Relaxed structures from a DFT study of a C vacancy near the interface of SiO2 on 4H-SiC(11-20)

They can include metastable forms and reference structures, such as a clean host or a free molecule. Learned potentials proposed many of the starting structures, and made any amorphous part.

A periodic cell (C159H8O114Si212, charge -1, net moment 1 μB), relaxed in HSE06:
493
Lattice="10.6618 10.0772 0 -10.6618 10.0772 0 0.455 0.5969 26.1351" pbc="T T T"
Si 7.736 10.179 0.012
C 8.065 12.135 0.294
C -4.256 9.523 0.613
C -7.852 12.148 0.605
C 2.829 12.147 0.59
C -2.558 12.191 0.555
C -6.147 7.07 0.656
C 4.554 7.058 0.713
C -0.598 7.216 0.75
Si -4.349 7.625 0.67
Si 6.33 7.683 0.749
Si -7.922 10.231 0.65
Si 2.852 10.217 0.661
Si -2.546 10.283 0.733
Si 6.311 12.745 0.698
Si 4.556 15.252 0.724
Si 1.009 2.622 0.766
C 0.923 4.518 0.796
C -4.346 4.564 0.793
Si 4.586 5.188 0.777
Si -0.75 5.345 0.796
C -9.678 9.531 0.778
C 1.112 9.506 0.768
Si 1.021 12.708 0.777
Si -4.328 12.805 0.809
C 0.916 14.616 0.794
Si -0.763 15.448 0.834
C -0.692 17.345 0.805
Si 1.194 7.662 0.91
C 6.442 9.455 0.949
C -4.316 14.67 0.88
Si 1.102 17.76 0.881
Si -1.69 2.646 2.028
C 0.073 2.002 2.245
C -1.656 4.564 2.247
C -3.403 7.084 2.212
Si -1.621 7.755 2.234
C -7.014 9.602 2.2
C -1.644 9.644 2.238
C 3.694 9.603 2.249
Si -5.232 10.213 2.163
Si 0.14 10.232 2.236
Si 5.509 10.185 2.245
C 5.48 12.093 2.246
Si -6.978 12.732 2.205
Si 3.712 12.724 2.189
Si -1.638 12.791 2.16
C 3.675 14.615 2.245
C 3.679 4.534 2.273
Si 1.907 5.146 2.304
Si -3.428 5.189 2.291
C 7.277 7.08 2.305
Si -6.97 7.7 2.251
Si 3.725 7.705 2.286
Si -10.512 10.221 2.297
C -5.214 12.1 2.278
C 0.123 12.117 2.27
C -1.632 14.676 2.308
Si 1.901 15.234 2.296
Si -1.631 17.777 2.34
C 1.985 7.014 2.396
Si -3.405 15.285 2.371
C 1.946 17.112 2.362
O 9.152 9.505 2.55
C -4.314 9.598 3.722
C -7.89 12.118 3.748
C -2.534 12.146 3.734
C 2.799 12.118 3.746
C 8.135 12.094 3.666
Si 0.988 2.655 3.791
C -4.314 4.545 3.807
C 1.001 4.535 3.821
Si -0.77 5.173 3.791
Si 4.572 5.183 3.811
C -6.063 7.081 3.772
C -0.758 7.083 3.778
C 4.607 7.078 3.813
Si -4.293 7.711 3.758
Si 1.027 7.698 3.834
Si 6.372 7.715 3.825
C -9.637 9.587 3.803
C 1.026 9.59 3.781
C 6.354 9.588 3.848
Si -7.871 10.23 3.758
Si 2.807 10.223 3.772
Si -2.541 10.254 3.765
Si -4.319 12.74 3.802
Si 1.02 12.738 3.801
Si 6.347 12.725 3.767
C 1.02 14.62 3.831
Si -0.748 15.26 3.842
Si 4.573 15.255 3.781
C -0.742 17.154 3.842
Si 8.09 10.227 3.854
C -4.32 14.625 3.854
Si 1.029 17.774 3.852
C 0.118 2.03 5.326
Si -1.653 2.66 5.267
C -1.654 4.549 5.32
C 3.676 4.554 5.336
Si -3.426 5.185 5.327
Si 1.901 5.182 5.343
C -3.416 7.084 5.305
Si -6.963 7.706 5.311
Si -1.645 7.711 5.311
Si 3.693 7.708 5.331
C -6.977 9.595 5.298
C -1.654 9.603 5.303
C 3.685 9.596 5.325
C 9.016 9.6 5.345
Si -10.532 10.212 5.343
Si -5.202 10.224 5.286
Si 0.129 10.224 5.315
C -5.212 12.115 5.326
C 0.126 12.117 5.331
C 5.463 12.12 5.319
Si -6.992 12.743 5.299
Si -1.649 12.748 5.303
Si 3.686 12.741 5.295
C 3.688 14.631 5.321
Si 1.916 15.261 5.347
C 1.915 7.078 5.359
C 7.256 7.08 5.36
Si 5.469 10.226 5.351
C -1.647 14.632 5.356
Si -3.423 15.265 5.367
C 1.928 17.155 5.361
Si -1.634 17.786 5.362
C -6.077 7.085 6.842
Si -4.306 7.711 6.84
C -4.314 9.598 6.831
Si -7.867 10.229 6.844
Si -2.541 10.231 6.84
C -7.876 12.122 6.839
C -2.543 12.124 6.844
C 2.792 12.124 6.838
C 8.12 12.127 6.826
Si 1.008 2.668 6.862
C -4.311 4.562 6.864
C 1.014 4.556 6.875
Si -0.759 5.188 6.852
Si 4.572 5.19 6.867
C -0.755 7.086 6.85
C 4.581 7.083 6.863
Si 1.021 7.711 6.873
Si 6.353 7.713 6.877
C -9.638 9.6 6.873
C 1.013 9.599 6.86
C 6.346 9.598 6.89
Si 2.79 10.229 6.852
Si 8.116 10.236 6.863
Si -4.321 12.745 6.862
Si 1.016 12.746 6.866
Si 6.345 12.751 6.851
C -4.316 14.632 6.888
C 1.022 14.635 6.879
Si -0.752 15.268 6.878
Si 4.578 15.268 6.852
C -0.744 17.161 6.886
Si 1.027 17.791 6.875
C 0.119 2.053 8.406
Si -1.655 2.678 8.374
C -1.645 4.566 8.387
C 3.683 4.56 8.401
Si -3.419 5.197 8.39
Si 1.909 5.193 8.405
C -3.412 7.091 8.377
C 1.915 7.09 8.405
C 7.251 7.087 8.405
Si -6.966 7.712 8.373
Si -1.64 7.715 8.382
Si 3.692 7.713 8.387
C -6.978 9.6 8.379
C -1.653 9.604 8.381
C 3.677 9.601 8.393
C 9.012 9.605 8.398
Si -5.205 10.229 8.374
Si 0.124 10.234 8.392
Si 5.454 10.231 8.405
C -5.211 12.124 8.398
C 0.12 12.128 8.408
C 5.454 12.128 8.395
Si -6.989 12.749 8.377
Si -1.655 12.751 8.387
Si 3.677 12.75 8.374
C -1.645 14.637 8.403
C 3.688 14.639 8.39
Si -3.42 15.271 8.409
Si 1.915 15.272 8.405
C 1.922 17.167 8.404
Si -1.639 17.793 8.406
Si 0.126 20.314 8.4
Si 1.007 2.68 9.949
C -4.304 4.568 9.93
C 1.025 4.567 9.946
Si -0.748 5.201 9.914
Si 4.58 5.194 9.932
C -6.069 7.088 9.896
C -0.741 7.095 9.916
C 4.589 7.087 9.912
Si -4.297 7.719 9.907
Si 1.029 7.721 9.933
Si 6.362 7.72 9.925
C -9.652 9.612 9.939
C -4.318 9.608 9.915
C 1.008 9.612 9.936
C 6.342 9.609 9.939
Si -7.876 10.233 9.911
Si -2.544 10.237 9.913
Si 2.784 10.234 9.921
Si 8.117 10.239 9.925
C -7.882 12.126 9.905
C -2.549 12.131 9.925
C 2.781 12.126 9.903
C 8.114 12.134 9.916
Si -4.325 12.754 9.938
Si 1.008 12.757 9.948
Si 6.339 12.757 9.932
C -4.308 14.642 9.944
C 1.026 14.644 9.943
Si -0.748 15.276 9.925
Si 4.583 15.273 9.919
C -0.738 17.17 9.932
Si 1.031 17.798 9.931
Si -1.664 2.686 11.45
C -1.629 4.574 11.447
C -3.379 7.1 11.435
Si -6.957 7.708 11.419
Si -1.61 7.731 11.45
Si 3.702 7.708 11.434
C -6.986 9.598 11.448
C -1.658 9.617 11.449
Si -5.223 10.246 11.445
Si -7.001 12.752 11.433
Si 3.663 12.752 11.428
C 0.105 2.075 11.512
C 3.692 4.556 11.468
Si -3.405 5.203 11.454
Si 1.927 5.204 11.477
C 1.928 7.098 11.463
C 7.28 7.098 11.451
C 3.674 9.598 11.46
C 9.004 9.617 11.459
Si 5.438 10.247 11.46
Si 0.116 10.252 11.471
C -5.225 12.138 11.48
C 5.438 12.14 11.478
C 0.105 12.151 11.51
Si -1.665 12.762 11.458
C -1.632 14.649 11.456
C 3.694 14.634 11.453
Si -3.409 15.279 11.468
Si 1.928 15.282 11.47
C 1.932 17.175 11.454
Si -1.611 17.808 11.461
Si 0.116 20.329 11.475
C -6.006 7.033 12.885
C 4.649 7.034 12.906
Si -4.276 7.74 12.941
C -7.934 12.111 12.914
C 2.729 12.111 12.908
C -4.284 4.571 13.008
Si -0.711 5.232 12.956
Si 4.594 5.157 13.009
C -0.706 7.114 12.993
Si 1.075 7.744 13.01
Si 6.383 7.74 12.955
C -4.358 9.629 12.976
C 0.996 9.62 13.007
C 6.302 9.63 12.991
Si -7.899 10.231 12.978
Si -2.581 10.226 12.975
Si 2.762 10.232 12.986
Si 8.081 10.226 12.983
C -2.584 12.123 12.991
C 8.077 12.123 12.978
Si -4.338 12.763 13.031
Si 6.325 12.765 13.027
C -4.287 14.646 13.022
C 1.078 14.696 13.041
Si 4.598 15.235 12.988
Si -0.713 15.307 12.962
C -0.705 17.189 13
Si 1.075 17.821 12.998
C 0.997 19.697 13.008
Si 1.01 2.722 13.064
C 1.079 4.621 13.051
Si 1.011 12.799 13.056
Si -1.694 2.737 14.417
Si -6.796 7.685 14.376
Si 3.864 7.69 14.402
Si -7.099 12.675 14.433
Si 3.566 12.679 14.424
Si -1.689 12.812 14.432
C -1.626 4.617 14.459
Si -3.376 5.309 14.479
C -3.4 7.169 14.493
C 2.078 7.214 14.538
C 7.263 7.166 14.501
Si -1.641 7.706 14.511
C -6.945 9.527 14.465
C 3.714 9.532 14.482
C -1.677 9.561 14.456
C 8.986 9.559 14.465
Si 0.03 10.222 14.501
Si 10.696 10.215 14.511
C -1.627 14.692 14.47
Si -3.378 15.383 14.494
C 2.085 17.285 14.506
Si -1.638 17.781 14.519
C 0.047 2.038 14.596
C 3.722 4.5 14.598
Si 1.991 5.332 14.598
Si -5.22 10.228 14.556
Si 5.442 10.233 14.57
C -5.312 12.124 14.558
C 0.055 12.12 14.586
C 5.352 12.129 14.557
C 3.723 14.581 14.568
Si 1.994 15.408 14.579
H -2.172 9.935 15.359
H 8.493 9.933 15.369
H -7.79 12.164 15.633
H 2.873 12.176 15.625
O -5.899 7.281 15.717
O 4.769 7.288 15.74
O -4.228 5.019 15.84
O 0.955 5.065 15.822
O -0.962 6.932 15.835
O -7.606 9.489 15.767
O -4.464 9.486 15.812
O 3.055 9.497 15.788
O 6.201 9.489 15.825
O 0.963 15.142 15.807
O -0.958 17.005 15.842
Si -0.65 5.325 15.893
O 0.556 9.475 15.853
O 8.415 12.439 15.928
O -5.183 12.769 15.855
O 5.465 12.784 15.851
O -4.227 15.09 15.857
Si -0.641 15.399 15.896
Si 1.797 18.481 15.927
O 0.562 19.527 15.856
O 0.293 2.443 15.989
Si -4.368 7.844 15.961
Si 6.306 7.847 15.968
Si 1.785 8.428 15.956
O -2.21 12.428 15.957
O 0.329 12.519 15.974
Si -5.665 14.355 15.993
Si 4.988 14.375 15.961
Si -1.034 2.834 16.919
Si -0.979 12.902 16.927
O -1.087 4.451 17.194
O -1.055 14.519 17.202
O 1.734 17.649 17.295
O 4.403 4.595 17.448
O -3.739 7.557 17.433
O 6.977 7.554 17.419
O 1.682 7.667 17.365
O 4.361 14.728 17.392
O -1.113 2.114 18.32
O -0.986 12.183 18.336
Si -3.504 8.205 18.913
Si 7.21 8.175 18.911
Si 4.589 14.373 18.941
Si 1.817 17.861 18.887
Si 1.74 7.886 18.959
O -2.045 8.921 18.982
O 8.668 8.892 19.008
Si -6.08 14.379 19.017
O -7.273 8.057 19.154
O 3.321 8.109 19.247
O 5.895 9.096 19.159
O -4.789 9.17 19.16
O 3.923 12.952 19.222
O 6.173 14.313 19.242
O 0.716 18.993 19.237
O 0.637 9.02 19.335
O -6.471 12.857 19.31
O -4.548 14.564 19.471
O 3.781 10.5 19.606
O -7.028 10.444 19.684
O 1.495 16.548 19.781
Si -1.335 2.124 19.912
O 3.638 5.271 19.866
O 1.386 6.584 19.854
Si -6.244 9.073 19.858
Si 4.445 9.083 19.87
Si -1.345 12.278 19.904
O 3.866 15.442 19.889
Si -0.82 9.292 19.999
Si -0.698 19.292 19.961
O 7.22 7.107 20.105
O -3.506 7.155 20.13
O -2.875 12.686 20.149
O 1.806 2.194 20.232
Si 3.288 11.871 20.204
O 1.69 12.049 20.241
Si -7.298 11.885 20.271
O 7.783 12.51 20.288
O 9.867 10.768 20.362
O -1.02 10.817 20.461
Si 6.89 13.82 20.61
O -0.476 3.248 20.677
O -0.455 13.355 20.708
Si -3.753 13.904 20.721
Si 2.434 5.783 20.802
Si 2.55 15.788 20.757
O -2.911 4.941 21.238
Si 0.995 3.09 21.3
Si 1.018 13.083 21.291
O 1.836 14.472 21.337
O -0.879 8.499 21.394
O -6.064 8.673 21.41
O 4.614 8.73 21.436
O -2.882 15.066 21.417
O -0.652 18.465 21.355
O 1.651 4.551 21.467
Si -3.47 6.416 21.567
Si -3.46 16.562 21.592
O 5.716 13.554 21.675
O -6.883 11.931 21.824
O 3.703 11.971 21.758
O -4.782 13.39 21.831
O 3.055 6.684 21.994
O 3.057 16.694 22.001
O -4.962 6.431 22.198
O 5.683 6.448 22.153
O 8.233 9.939 22.318
Si -6.24 7.402 22.392
Si 4.43 7.441 22.399
Si 4.992 12.444 22.577
O -2.496 7.055 22.677
O 6.023 11.227 22.692
Si -5.602 12.327 22.704
O -2.575 17.377 22.664
Si -1.597 18.664 22.658
O 1.016 2.392 22.769
Si -1.628 8.404 22.815
O 1.002 12.431 22.778
O -4.714 11.028 22.989
O -2.631 9.616 23.15
Si 7.528 11.069 23.221
O 8.304 12.486 23.371
O -6.302 7.92 23.914
O 4.42 7.914 23.934
Si -3.441 10.762 23.949
O -0.496 4.008 24.041
O -0.501 8.306 23.976
O -2.574 12.134 23.98
O 4.536 12.995 24.008
Si 0.919 3.246 24.141
O -6.075 12.968 24.093
O -0.623 13.872 24.084
O -0.809 18.765 24.061
Si 0.853 13.227 24.178
O 2.313 4.065 24.335
O -3.061 4.685 24.351
O 2.227 14.096 24.356
O -3.066 14.675 24.495
Si -1.951 3.467 24.558
O 7.513 10.503 24.682
Si -2.016 13.415 24.799
Si 3.643 13.731 25.129
Si 3.681 3.666 25.162
Si 4.003 8.349 25.426
Si -6.753 8.356 25.392
Si -0.339 8.984 25.428
O -4.178 10.474 25.392
Si -2.922 5.823 25.514
O -3.251 7.435 25.468
O -6.848 9.991 25.509
O 3.954 9.99 25.522
O 4.299 15.167 25.537
O 0.779 2.518 25.581
O 4.36 5.082 25.586
O 7.448 7.432 25.561
O 0.987 9.956 25.564
O -1.503 10.109 25.551
O 0.762 12.531 25.64
Si -2.897 15.899 25.584
Si -0.68 19.294 25.611
O 0.759 20.136 25.636
O -1.32 5.68 25.712
O 2.501 7.754 25.726
H 5.927 12.936 25.701
O -1.284 15.736 25.724
O 2.402 17.86 25.693
H -4.635 12.974 25.771
H 1.913 5.502 26.061
H 1.893 15.612 26.057

A periodic cell (C159H8O114Si212, charge -2), relaxed in HSE06:
493
Lattice="10.6618 10.0772 0 -10.6618 10.0772 0 0.455 0.5969 26.1351" pbc="T T T"
C 8.009 12.232 0.316
C -4.246 9.533 0.62
C -7.825 12.166 0.6
C -2.545 12.194 0.557
C 2.837 12.157 0.59
C -6.148 7.091 0.668
C 4.566 7.071 0.712
C -0.592 7.233 0.75
Si -4.349 7.639 0.676
Si -7.907 10.248 0.664
Si 2.859 10.228 0.667
Si -2.536 10.29 0.737
Si 6.286 12.853 0.737
Si 4.543 15.281 0.729
Si 1.038 2.658 0.766
C -4.355 4.638 0.811
C 0.94 4.556 0.768
Si 4.595 5.193 0.774
Si -0.745 5.358 0.795
Si 6.365 7.656 0.79
C 1.12 9.518 0.768
C -9.63 9.56 0.811
Si 1.028 12.732 0.779
Si -4.325 12.789 0.801
C 0.906 14.64 0.809
Si 1.2 7.674 0.911
C -4.32 14.641 0.869
Si -0.777 15.5 0.885
C -0.717 17.41 0.877
Si 1.104 17.801 0.963
C 6.571 9.418 1.089
Si -1.671 2.65 2.044
C 0.135 2.102 2.236
C -1.65 4.585 2.244
C -3.395 7.106 2.219
Si -1.612 7.765 2.237
C -6.995 9.612 2.212
C 3.701 9.607 2.247
C -1.633 9.652 2.241
Si -5.224 10.22 2.172
Si 0.149 10.24 2.238
Si -6.966 12.738 2.207
Si 3.717 12.727 2.195
Si -1.628 12.796 2.165
C 3.676 14.62 2.248
Si 0.016 0.215 2.295
C 3.684 4.54 2.271
Si -3.414 5.214 2.304
Si 1.912 5.157 2.297
C 7.202 6.975 2.32
Si -6.968 7.71 2.268
Si 3.733 7.708 2.29
Si 5.526 10.181 2.299
C -5.201 12.099 2.283
C 0.134 12.122 2.272
C 5.477 12.1 2.25
C -1.639 14.668 2.326
Si 1.903 15.239 2.309
C 1.991 7.024 2.394
Si -3.427 15.24 2.378
C 1.963 17.108 2.402
Si -1.799 17.922 2.466
Si 8.261 9.959 3.551
C 8.151 12.035 3.622
C -4.303 9.599 3.731
C -2.526 12.141 3.741
Si 1.006 2.671 3.776
C -4.304 4.535 3.806
C 1.014 4.554 3.824
Si -0.763 5.173 3.787
Si 4.572 5.179 3.814
C -6.05 7.08 3.779
C -0.751 7.088 3.782
C 4.594 7.069 3.825
Si -4.284 7.714 3.766
Si 1.034 7.699 3.835
Si 6.364 7.712 3.823
C -9.619 9.593 3.792
C 1.032 9.592 3.784
Si -7.871 10.227 3.761
Si 2.817 10.222 3.775
Si -2.531 10.254 3.768
C -7.872 12.12 3.751
C 2.804 12.116 3.751
Si -4.315 12.727 3.812
Si 1.027 12.738 3.805
Si 6.388 12.691 3.758
C 1.024 14.611 3.839
Si -0.745 15.264 3.848
Si 4.587 15.251 3.781
C 6.351 9.581 3.865
C -4.329 14.596 3.87
C -0.732 17.133 3.856
Si 1.018 17.787 3.854
Si -1.653 2.611 5.215
C 0.132 2.028 5.313
C -1.648 4.527 5.309
C 3.678 4.548 5.342
Si -3.415 5.172 5.321
Si 1.907 5.186 5.343
C -3.408 7.077 5.31
Si -6.961 7.704 5.313
Si -1.639 7.706 5.312
Si 3.695 7.708 5.332
C -6.963 9.591 5.305
C -1.646 9.599 5.308
C 3.689 9.595 5.33
C 9.046 9.576 5.297
Si -10.525 10.21 5.306
Si -5.198 10.218 5.293
Si 0.135 10.223 5.317
Si 5.486 10.215 5.34
C -5.206 12.104 5.338
C 0.131 12.113 5.336
C 5.475 12.114 5.319
Si -6.985 12.737 5.3
Si -1.643 12.746 5.306
Si 3.702 12.737 5.292
C 3.695 14.629 5.322
Si 1.92 15.262 5.346
Si -1.627 17.781 5.347
C 1.916 7.081 5.366
C 7.259 7.07 5.358
C -1.644 14.623 5.365
Si -3.419 15.259 5.365
C 1.93 17.155 5.369
Si 1.01 2.659 6.847
Si -0.758 5.171 6.839
C -6.07 7.079 6.848
Si -4.298 7.702 6.84
C -4.305 9.59 6.839
Si -7.861 10.221 6.838
Si -2.533 10.225 6.843
Si 2.798 10.224 6.848
Si 8.136 10.217 6.805
C -7.871 12.115 6.842
C 2.799 12.119 6.839
C 8.129 12.113 6.808
Si 6.357 12.738 6.842
Si 4.586 15.261 6.849
C 1.018 4.549 6.874
C -4.303 4.553 6.864
Si 4.577 5.185 6.866
C -0.752 7.075 6.852
C 4.585 7.079 6.866
Si 1.023 7.705 6.874
Si 6.364 7.707 6.866
C -9.631 9.594 6.864
C 1.017 9.595 6.865
C 6.358 9.591 6.886
C -2.538 12.117 6.85
Si -4.316 12.74 6.864
Si 1.023 12.743 6.865
C -4.313 14.626 6.893
C 1.028 14.628 6.883
Si -0.747 15.264 6.878
C -0.738 17.151 6.892
Si 1.032 17.784 6.88
C 0.125 2.044 8.402
Si -1.651 2.662 8.354
C -1.641 4.553 8.383
C 3.686 4.553 8.402
Si -3.413 5.186 8.386
Si 1.911 5.186 8.4
C -3.408 7.082 8.382
C 1.919 7.083 8.407
C 7.254 7.081 8.405
Si -6.962 7.705 8.374
Si -1.636 7.705 8.38
Si 3.695 7.707 8.384
C -6.972 9.593 8.382
C -1.647 9.596 8.385
C 3.686 9.596 8.393
C 9.017 9.599 8.376
Si -5.2 10.224 8.375
Si 0.127 10.23 8.392
Si 5.466 10.227 8.394
C -5.207 12.118 8.403
C 0.126 12.123 8.411
C 5.462 12.123 8.394
Si -6.985 12.742 8.374
Si -1.65 12.747 8.388
Si 3.686 12.744 8.37
C -1.641 14.631 8.408
C 3.695 14.633 8.391
Si -3.415 15.266 8.408
Si 1.92 15.266 8.404
C 1.928 17.16 8.412
Si -1.633 17.788 8.396
Si 0.13 20.304 8.384
Si 1.009 2.672 9.941
C -4.299 4.561 9.931
C 1.028 4.559 9.944
Si -0.746 5.189 9.908
Si 4.583 5.188 9.929
C -6.065 7.081 9.901
C -0.738 7.085 9.918
C 4.592 7.081 9.912
Si -4.292 7.71 9.908
Si 1.032 7.713 9.931
Si 6.367 7.712 9.923
C -9.648 9.606 9.934
C -4.314 9.6 9.918
C 1.013 9.605 9.937
C 6.347 9.601 9.937
Si -7.871 10.226 9.911
Si -2.539 10.229 9.914
Si 2.791 10.227 9.918
Si 8.124 10.23 9.905
C -7.878 12.118 9.906
C -2.545 12.124 9.929
C 2.787 12.12 9.903
C 8.12 12.126 9.91
Si -4.321 12.748 9.938
Si 6.345 12.749 9.927
Si 1.013 12.751 9.947
C -4.304 14.635 9.947
C 1.03 14.638 9.946
Si -0.745 15.271 9.925
Si 4.588 15.265 9.917
C -0.735 17.165 9.934
Si 1.035 17.792 9.931
Si -1.662 2.678 11.444
C -1.627 4.566 11.446
C -3.377 7.092 11.44
Si -6.955 7.701 11.421
Si -1.608 7.722 11.449
Si 3.705 7.701 11.431
C 9.007 9.611 11.45
Si -5.22 10.239 11.446
Si -6.998 12.744 11.431
Si 3.667 12.745 11.426
C 0.108 2.069 11.51
C 3.694 4.549 11.467
Si -3.403 5.195 11.453
Si 1.928 5.196 11.473
C 1.93 7.091 11.464
C 7.282 7.092 11.453
C -6.983 9.591 11.451
C -1.654 9.609 11.451
C 3.678 9.591 11.46
Si 0.12 10.246 11.469
Si 5.443 10.24 11.455
C -5.222 12.131 11.483
C 0.108 12.145 11.512
C 5.443 12.133 11.477
Si -1.662 12.756 11.459
C -1.629 14.643 11.459
C 3.697 14.628 11.453
Si -3.406 15.273 11.467
Si 1.931 15.276 11.47
C 1.934 17.169 11.461
Si -1.61 17.802 11.458
Si 0.119 20.323 11.466
C -6.006 7.028 12.891
C 4.651 7.027 12.905
Si -4.275 7.733 12.944
C -7.933 12.103 12.913
C 2.731 12.103 12.906
C -4.282 4.564 13.01
C 1.08 4.614 13.049
Si 4.596 5.15 13.005
Si -0.711 5.223 12.955
C -0.705 7.105 12.995
Si 1.076 7.736 13.008
Si 6.384 7.733 12.954
C -4.356 9.623 12.979
C 0.999 9.612 13.007
C 6.304 9.624 12.99
Si -7.898 10.224 12.978
Si -2.579 10.219 12.977
Si 2.765 10.224 12.984
Si 8.083 10.219 12.975
C -2.582 12.116 12.993
C 8.08 12.116 12.979
Si -4.336 12.756 13.032
Si 6.327 12.758 13.025
C -4.285 14.639 13.023
C 1.08 14.691 13.044
Si 4.599 15.229 12.986
Si -0.712 15.301 12.963
C -0.704 17.183 13.002
Si 1.076 17.814 13.002
C 0.998 19.691 13.004
Si 1.011 2.715 13.059
Si 1.014 12.793 13.055
Si -1.692 2.729 14.42
Si -6.797 7.68 14.383
Si 3.861 7.681 14.397
Si -7.098 12.669 14.43
Si 3.567 12.671 14.42
Si -1.687 12.806 14.433
C -1.627 4.609 14.461
Si -3.377 5.302 14.482
C -3.399 7.162 14.498
C 2.077 7.206 14.537
C 7.262 7.159 14.504
Si -1.639 7.697 14.512
C -6.946 9.521 14.47
C 3.714 9.524 14.482
C -1.674 9.553 14.457
C 8.986 9.553 14.458
Si 0.033 10.215 14.499
Si 10.694 10.213 14.501
C -1.626 14.686 14.472
Si -3.378 15.376 14.494
C 2.082 17.282 14.52
Si -1.639 17.775 14.518
C 0.049 2.033 14.592
C 3.722 4.493 14.593
Si 1.991 5.324 14.594
Si -5.22 10.222 14.558
Si 5.443 10.225 14.568
C -5.311 12.118 14.56
C 0.057 12.113 14.586
C 5.354 12.122 14.557
C 3.722 14.574 14.562
Si 1.993 15.402 14.58
H -2.167 9.927 15.361
H 8.492 9.93 15.36
H -7.788 12.159 15.632
H 2.876 12.17 15.624
O -5.898 7.277 15.724
O 4.763 7.277 15.736
O -4.233 5.013 15.842
O 0.957 5.056 15.82
O -0.961 6.921 15.837
O -7.605 9.484 15.775
O -4.463 9.48 15.815
O 3.056 9.487 15.788
O 6.199 9.478 15.825
O 0.964 15.138 15.811
O -0.96 17 15.843
O 0.561 19.536 15.85
Si -0.649 5.314 15.894
O 0.559 9.469 15.853
O 8.427 12.426 15.937
O -5.186 12.764 15.857
O 5.464 12.78 15.851
O -4.23 15.083 15.857
Si -0.641 15.395 15.898
Si 1.79 18.486 15.938
O 0.304 2.431 15.986
Si -4.367 7.838 15.965
Si 6.298 7.835 15.968
Si 1.784 8.418 15.955
O -2.206 12.421 15.958
O 0.333 12.513 15.973
Si -5.67 14.351 15.989
Si 4.982 14.37 15.956
Si -1.016 2.818 16.925
Si -0.974 12.896 16.927
O -1.078 4.437 17.197
O -1.053 14.513 17.203
O 1.687 17.691 17.327
O 4.379 4.598 17.434
O 6.945 7.533 17.427
O -3.74 7.553 17.439
O 1.67 7.655 17.363
O 4.324 14.73 17.37
O -1.072 2.102 18.333
O -0.978 12.178 18.336
Si -3.522 8.214 18.917
Si 7.171 8.17 18.913
Si 4.55 14.42 18.929
Si 1.747 17.924 18.92
Si 1.715 7.888 18.957
O -2.071 8.949 18.98
O 8.619 8.908 18.981
Si -6.109 14.41 19.01
O -4.824 9.156 19.145
O -7.343 8.106 19.194
O 3.288 8.133 19.246
O 5.858 9.092 19.153
O 3.966 12.966 19.228
O 6.134 14.453 19.233
O 0.608 9.019 19.318
O -6.582 12.923 19.338
O 0.647 19.066 19.267
O -4.562 14.539 19.431
O 3.758 10.517 19.614
O -6.997 10.489 19.663
O 3.662 5.361 19.848
O 3.766 15.475 19.838
O 1.416 16.616 19.82
Si -1.386 2.165 19.914
O 1.368 6.589 19.861
Si -6.269 9.094 19.868
Si 4.415 9.096 19.877
Si -1.349 12.278 19.902
Si -0.839 9.297 19.999
Si -0.788 19.33 19.975
O 7.204 7.123 20.125
O -2.886 12.672 20.124
O -3.51 7.192 20.153
Si 3.293 11.902 20.206
O 1.697 12.109 20.226
O 7.733 12.614 20.2
O 1.746 2.119 20.272
Si -7.338 11.895 20.295
O 9.683 10.784 20.431
O -1.017 10.822 20.468
Si 6.849 13.909 20.584
O -0.5 3.261 20.688
O -0.474 13.361 20.708
Si -3.774 13.888 20.689
Si 2.434 5.793 20.796
Si 2.491 15.835 20.759
Si 0.969 3.079 21.313
O -2.923 4.985 21.251
Si 1.004 13.112 21.294
O 1.784 14.521 21.349
O -0.766 18.49 21.349
O 1.684 4.519 21.415
O -0.894 8.498 21.389
O -6.087 8.707 21.422
O 4.59 8.73 21.438
O -2.908 15.05 21.386
Si -3.483 6.455 21.592
O 5.657 13.656 21.635
Si -3.475 16.543 21.6
O -6.905 11.922 21.843
O 3.703 11.996 21.758
O -4.812 13.377 21.787
O 3.035 6.684 22.007
O 3.039 16.724 21.993
O 5.664 6.446 22.152
O -4.979 6.475 22.209
Si -6.266 7.435 22.407
Si 4.415 7.441 22.407
O 6.122 11.312 22.455
Si 5.02 12.483 22.532
O -2.507 7.085 22.702
Si -5.611 12.332 22.703
O -2.573 17.301 22.694
O 0.987 2.409 22.787
Si -1.626 8.426 22.823
O 8.242 9.85 22.786
O 1.003 12.447 22.773
Si -1.562 18.562 22.758
O -4.707 11.046 22.994
O -2.621 9.647 23.143
Si 7.454 11.133 23.349
O 8.395 12.462 23.412
O -6.348 7.934 23.93
O 4.42 7.929 23.934
O -0.489 8.329 23.972
Si -3.43 10.785 23.957
O -2.557 12.152 23.977
O 4.586 12.985 23.993
O -0.544 18.423 24.005
O -0.485 4.045 24.086
O -6.058 13.002 24.081
O -0.599 13.892 24.091
Si 0.914 3.252 24.169
Si 0.876 13.241 24.181
O 2.318 4.062 24.331
O -3.062 4.711 24.349
O 2.268 14.082 24.345
O -3.036 14.687 24.495
Si -1.947 3.494 24.586
O 6.884 11.044 24.825
Si -1.992 13.427 24.806
Si 3.687 13.725 25.125
Si 3.691 3.68 25.163
Si -6.774 8.371 25.422
Si 4.013 8.36 25.435
Si -0.331 8.999 25.432
O -4.164 10.487 25.396
Si -2.928 5.853 25.515
O -3.257 7.466 25.462
O -6.829 10.006 25.521
O 3.971 10.001 25.532
O -1.497 10.121 25.549
O 9.131 10.171 25.489
O 4.31 15.179 25.534
Si -0.427 19.111 25.484
O 0.794 2.514 25.6
O 4.359 5.104 25.577
O 7.449 7.433 25.563
O 0.992 9.974 25.564
O 0.776 12.547 25.641
Si -2.885 15.902 25.598
O 0.928 20.049 25.604
O -1.329 5.719 25.715
O 2.506 7.776 25.723
H -4.627 12.932 25.769
H 5.874 13.085 25.754
O -1.272 15.762 25.755
O 2.402 17.855 25.769
H 1.922 5.572 26.043
Si 7.909 11.012 26.116
H 1.881 15.64 26.072
